Relaxed point defects in Zr3Ta2N4 (P63/mmc)

Each is one defect in a periodic cell, named by the atoms that it adds and removes. Nearby atoms may have rearranged, and its site needn't be the most stable one. Unless it was free, the lattice is the bulk crystal's, which may come from another functional.

Cu in place of one Zr atom (CuN56Ta28Zr41), relaxed in r2SCAN:
126
Lattice="-7.9102 -2.7402 0 6.3282 -5.4804 0 0 0 25.9348" pbc="T T T"
Ta -0.04 -7.284 1.209
Ta -1.577 -4.613 1.208
Ta -4.791 -4.521 1.159
Ta 1.646 -4.547 1.159
Ta 4.789 -4.54 1.209
Ta -0.012 -1.888 1.159
Ta -3.162 -1.825 1.202
N -3.179 -5.466 2.353
N 0.023 -5.471 2.353
N 3.169 -5.477 2.4
N -4.746 -2.737 2.4
N -1.58 -2.742 2.4
N 1.585 -2.739 2.392
N -0.001 -0.021 2.353
Zr -0.022 -3.692 3.74
Zr 3.212 -3.653 3.74
Zr -6.348 -3.612 3.74
Zr 1.537 -6.397 3.753
Zr -3.134 -3.691 3.753
Zr -1.56 -0.869 3.753
Cu -1.581 -6.394 4.303
N -4.741 -4.568 5.048
N 1.581 -4.567 5.048
N -3.162 -1.826 5.045
N 0.003 -1.822 5.048
N 0.051 -7.337 5.079
N 4.697 -4.593 5.08
N -1.578 -4.508 5.079
Zr -3.163 -5.481 6.487
Zr 0.001 -5.477 6.487
Zr 3.151 -5.485 6.495
Zr -7.906 -2.739 6.487
Zr -4.731 -2.749 6.495
Zr -1.578 -2.723 6.495
Zr 1.584 -2.739 6.48
N 0.004 -7.307 7.906
N -4.745 -4.569 7.912
N -1.58 -4.564 7.906
N 1.582 -4.563 7.911
N 4.746 -4.567 7.906
N -3.162 -1.826 7.914
N 0.006 -1.825 7.912
Zr -1.58 -6.393 9.205
Zr 1.582 -6.392 9.196
Zr -6.328 -3.651 9.196
Zr -3.161 -3.654 9.197
Zr 0.002 -3.655 9.195
Zr 3.169 -3.651 9.195
Zr -1.579 -0.911 9.197
N -3.164 -5.478 10.57
N 0.004 -5.478 10.57
N 3.164 -5.48 10.567
N -4.742 -2.74 10.567
N -1.579 -2.737 10.567
N 1.584 -2.739 10.566
N 0.002 -0.001 10.57
Ta 0.002 -7.305 11.775
Ta -4.744 -4.565 11.777
Ta -1.581 -4.566 11.775
Ta 1.584 -4.566 11.777
Ta 4.749 -4.566 11.775
Ta -3.162 -1.826 11.779
Ta 0.002 -1.826 11.777
Ta -1.58 -6.393 14.159
Ta 1.584 -6.393 14.161
Ta -6.326 -3.652 14.16
Ta -3.162 -3.653 14.161
Ta 0.002 -3.653 14.16
Ta 3.166 -3.652 14.16
Ta -1.58 -0.912 14.161
N -3.162 -5.48 15.359
N 0.001 -5.479 15.359
N 3.166 -5.48 15.359
N -7.908 -2.739 15.359
N -4.744 -2.739 15.359
N -1.58 -2.739 15.359
N 1.584 -2.739 15.359
Zr 0.002 -7.307 16.723
Zr -4.745 -4.566 16.722
Zr -1.58 -4.566 16.723
Zr 1.584 -4.566 16.722
Zr 4.747 -4.565 16.723
Zr -3.162 -1.826 16.723
Zr 0.002 -1.826 16.723
N -1.58 -6.393 18.025
N 1.584 -6.393 18.024
N -6.327 -3.652 18.025
N -3.162 -3.652 18.024
N 0.002 -3.653 18.025
N 3.166 -3.652 18.025
N -1.581 -0.913 18.024
Zr -1.581 -8.219 19.449
Zr -3.162 -5.479 19.449
Zr 0.002 -5.48 19.449
Zr 3.165 -5.478 19.449
Zr -4.745 -2.74 19.449
Zr -1.579 -2.739 19.449
Zr 1.584 -2.739 19.448
N -1.58 -6.393 20.876
N 1.583 -6.393 20.874
N -6.326 -3.652 20.872
N -3.162 -3.653 20.874
N 0.001 -3.653 20.872
N 3.166 -3.653 20.872
N -1.58 -0.912 20.874
Zr 0.003 -7.307 22.176
Zr -4.744 -4.569 22.172
Zr -1.58 -4.564 22.176
Zr 1.58 -4.565 22.172
Zr 4.747 -4.567 22.176
Zr -3.162 -1.826 22.161
Zr 0.005 -1.823 22.172
N -3.158 -5.476 23.533
N 0.003 -5.485 23.533
N 3.163 -5.483 23.535
N 6.325 -5.477 23.533
N -4.739 -2.739 23.535
N -1.583 -2.735 23.535
N 1.584 -2.739 23.537
Ta -1.58 -6.393 24.74
Ta 1.58 -6.39 24.741
Ta -6.331 -3.652 24.734
Ta -3.163 -3.657 24.741
Ta 0.003 -3.657 24.734
Ta 3.168 -3.649 24.734
Ta -1.576 -0.911 24.741

Cu in place of one Ta atom (CuN56Ta27Zr42), relaxed in r2SCAN:
126
Lattice="-7.9102 -2.7402 0 6.3282 -5.4804 0 0 0 25.9348" pbc="T T T"
Cu 0 -7.307 0.722
Ta -1.548 -4.602 1.209
Ta 1.552 -4.6 1.204
Ta 4.79 -4.577 1.204
Ta -4.759 -4.524 1.204
Ta -3.212 -1.839 1.209
Ta 0.014 -1.78 1.209
N -3.17 -5.475 2.385
N 3.172 -5.478 2.385
N -1.582 -2.74 2.393
N 1.581 -2.748 2.385
N 0.003 -5.394 2.459
N -4.673 -2.786 2.459
N -0.076 -0.041 2.459
Zr -1.56 -6.409 3.708
Zr 1.558 -6.405 3.708
Zr 3.164 -3.654 3.744
Zr -6.326 -3.627 3.708
Zr -3.118 -3.695 3.797
Zr 0.013 -3.593 3.797
Zr -1.641 -0.932 3.797
N -4.749 -4.569 5.048
N 1.585 -4.568 5.048
N 4.746 -4.564 5.048
N 0 -7.307 5.057
N -1.55 -4.587 5.079
N -3.198 -1.844 5.079
N 0.002 -1.789 5.079
Zr -1.582 -8.217 6.481
Zr -3.16 -5.487 6.487
Zr 0.003 -5.482 6.481
Zr 3.157 -5.48 6.487
Zr -4.749 -2.742 6.481
Zr -1.582 -2.74 6.495
Zr 1.586 -2.734 6.487
N 0 -7.307 7.907
N -4.742 -4.566 7.907
N -1.581 -4.565 7.914
N 1.579 -4.564 7.907
N 4.745 -4.571 7.907
N -3.163 -1.829 7.914
N -0.002 -1.827 7.914
Zr -1.582 -6.394 9.205
Zr 1.581 -6.394 9.205
Zr -6.328 -3.653 9.205
Zr -3.167 -3.654 9.213
Zr 0.002 -3.656 9.213
Zr 3.164 -3.654 9.207
Zr -1.581 -0.911 9.213
N -3.164 -5.482 10.573
N 0 -5.481 10.575
N 3.162 -5.48 10.573
N -4.747 -2.74 10.575
N -1.582 -2.74 10.572
N 1.583 -2.739 10.573
N 0 0 10.575
Ta 0 -7.307 11.773
Ta -4.747 -4.568 11.777
Ta -1.583 -4.568 11.777
Ta 1.583 -4.567 11.777
Ta 4.746 -4.566 11.777
Ta -3.164 -1.826 11.777
Ta 0.001 -1.827 11.777
Ta -1.582 -6.393 14.162
Ta 1.583 -6.394 14.162
Ta -6.329 -3.654 14.162
Ta -3.164 -3.653 14.165
Ta -0.001 -3.654 14.165
Ta 3.164 -3.654 14.164
Ta -1.581 -0.914 14.165
N -1.581 -8.219 15.365
N -3.163 -5.481 15.365
N 0.001 -5.482 15.365
N 3.163 -5.48 15.365
N -4.748 -2.74 15.365
N -1.582 -2.74 15.367
N 1.583 -2.739 15.365
Zr 0 -7.307 16.729
Zr -4.745 -4.567 16.73
Zr -1.582 -4.567 16.727
Zr 1.582 -4.566 16.73
Zr 4.746 -4.568 16.73
Zr -3.164 -1.827 16.727
Zr 0 -1.827 16.727
N -1.582 -6.393 18.028
N 1.583 -6.394 18.028
N -6.329 -3.654 18.028
N -3.164 -3.653 18.028
N -0.001 -3.653 18.028
N 3.164 -3.654 18.03
N -1.582 -0.914 18.028
Zr -3.163 -5.481 19.455
Zr 0 -5.481 19.454
Zr 3.163 -5.481 19.455
Zr -7.91 -2.74 19.454
Zr -4.747 -2.74 19.454
Zr -1.582 -2.74 19.454
Zr 1.582 -2.739 19.455
N -1.581 -6.395 20.881
N 1.58 -6.394 20.881
N -6.328 -3.652 20.881
N -3.166 -3.652 20.879
N 0 -3.656 20.879
N 3.164 -3.654 20.876
N -1.58 -0.912 20.879
Zr 0 -7.307 22.183
Zr -4.744 -4.568 22.185
Zr -1.584 -4.569 22.178
Zr 1.581 -4.565 22.185
Zr 4.745 -4.569 22.185
Zr -3.165 -1.824 22.178
Zr 0.003 -1.828 22.178
N -3.169 -5.468 23.534
N -0.002 -5.486 23.544
N 3.177 -5.483 23.534
N 1.574 -2.75 23.534
N -7.904 -2.74 23.544
N -4.75 -2.735 23.544
N -1.582 -2.74 23.549
Ta -1.632 -6.358 24.739
Ta 1.638 -6.368 24.739
Ta -6.334 -3.715 24.739
Ta 3.164 -3.654 24.736
Ta -0.013 -3.679 24.76
Ta -3.18 -3.629 24.76
Ta -1.553 -0.912 24.76

Cu in place of one N atom (CuN55Ta28Zr42), relaxed in r2SCAN:
126
Lattice="-7.9102 -2.7402 0 6.3282 -5.4804 0 0 0 25.9348" pbc="T T T"
Ta 0.192 -7.209 1.097
Ta 4.565 -4.45 1.097
Ta -0.011 -2.042 1.097
Ta -1.601 -4.645 1.189
Ta 1.582 -4.567 1.178
Ta -4.804 -4.512 1.189
Ta -3.087 -1.805 1.189
Cu 0 0 2.276
N -3.186 -5.462 2.39
N 0.016 -5.474 2.399
N 3.15 -5.47 2.399
N -1.587 -2.768 2.39
N 1.58 -2.757 2.399
N -4.719 -2.731 2.39
Zr -3.164 -3.654 3.74
Zr 1.559 -6.402 3.755
Zr 3.182 -3.669 3.755
Zr 0.005 -3.63 3.755
Zr -1.575 -6.328 3.862
Zr -6.275 -3.693 3.862
Zr -1.642 -0.94 3.862
N 0.015 -7.299 5.104
N -4.714 -4.587 5.101
N 1.582 -4.567 5.072
N 4.731 -4.558 5.104
N -1.58 -4.529 5.101
N -3.197 -1.844 5.101
N 0 -1.844 5.104
Zr -3.164 -5.484 6.513
Zr 0.005 -5.476 6.514
Zr 3.158 -5.478 6.514
Zr -4.749 -2.738 6.513
Zr -1.579 -2.738 6.513
Zr 1.583 -2.747 6.514
Zr 0 0 6.49
N -0.007 -7.309 7.934
N -4.75 -4.564 7.935
N -1.583 -4.572 7.935
N 1.582 -4.567 7.929
N 4.751 -4.572 7.934
N -3.159 -1.825 7.935
N 0.002 -1.82 7.934
Zr -1.583 -6.391 9.239
Zr 1.582 -6.392 9.226
Zr -6.325 -3.654 9.239
Zr -3.164 -3.654 9.228
Zr 0.002 -3.654 9.226
Zr 3.162 -3.655 9.226
Zr -1.584 -0.916 9.239
N -3.169 -5.479 10.59
N 0.003 -5.478 10.592
N 3.161 -5.478 10.592
N -4.742 -2.736 10.59
N -1.581 -2.745 10.59
N 1.582 -2.744 10.592
N 0 0 10.588
Ta -0.001 -7.307 11.785
Ta -4.745 -4.567 11.784
Ta -1.583 -4.567 11.784
Ta 1.582 -4.567 11.785
Ta 4.747 -4.567 11.785
Ta -3.164 -1.828 11.784
Ta 0 -1.826 11.785
Ta -1.582 -6.395 14.166
Ta 1.584 -6.394 14.164
Ta -6.329 -3.653 14.166
Ta -3.164 -3.654 14.164
Ta -0.001 -3.655 14.164
Ta 3.163 -3.652 14.164
Ta -1.581 -0.913 14.166
N -3.165 -5.481 15.36
N 0.002 -5.48 15.361
N 3.163 -5.479 15.361
N -4.746 -2.739 15.36
N -1.581 -2.741 15.36
N 1.582 -2.742 15.361
N 0 0 15.361
Zr -0.001 -7.307 16.719
Zr -4.746 -4.567 16.719
Zr -1.582 -4.567 16.719
Zr 1.582 -4.567 16.721
Zr 4.747 -4.568 16.719
Zr -3.164 -1.827 16.719
Zr 0.001 -1.826 16.719
N -1.583 -6.393 18.018
N 1.583 -6.395 18.017
N -6.328 -3.653 18.018
N -3.164 -3.654 18.018
N -0.001 -3.654 18.017
N 3.164 -3.652 18.017
N -1.582 -0.914 18.018
Zr -3.164 -5.48 19.439
Zr 0.001 -5.482 19.436
Zr 3.165 -5.479 19.436
Zr -4.746 -2.74 19.439
Zr -1.582 -2.74 19.439
Zr 1.58 -2.741 19.436
Zr 0 0 19.439
N -1.581 -6.395 20.858
N 1.583 -6.397 20.857
N -6.33 -3.654 20.858
N -3.164 -3.654 20.859
N -0.003 -3.653 20.857
N 3.166 -3.651 20.857
N -1.581 -0.911 20.858
Zr 1.582 -4.567 22.139
Zr -0.002 -7.307 22.162
Zr -4.747 -4.564 22.151
Zr -1.584 -4.57 22.151
Zr 4.747 -4.568 22.162
Zr -3.161 -1.827 22.151
Zr 0.001 -1.825 22.162
N -3.17 -5.469 23.517
N 0.011 -5.487 23.513
N 3.165 -5.467 23.513
N -1.589 -2.751 23.517
N -4.733 -2.741 23.517
N 1.571 -2.746 23.513
N 0 0 23.506
Ta -1.589 -6.397 24.709
Ta 1.61 -6.386 24.711
Ta -3.164 -3.654 24.744
Ta -0.007 -3.682 24.711
Ta -6.327 -3.647 24.709
Ta 3.143 -3.633 24.711
Ta -1.576 -0.918 24.709
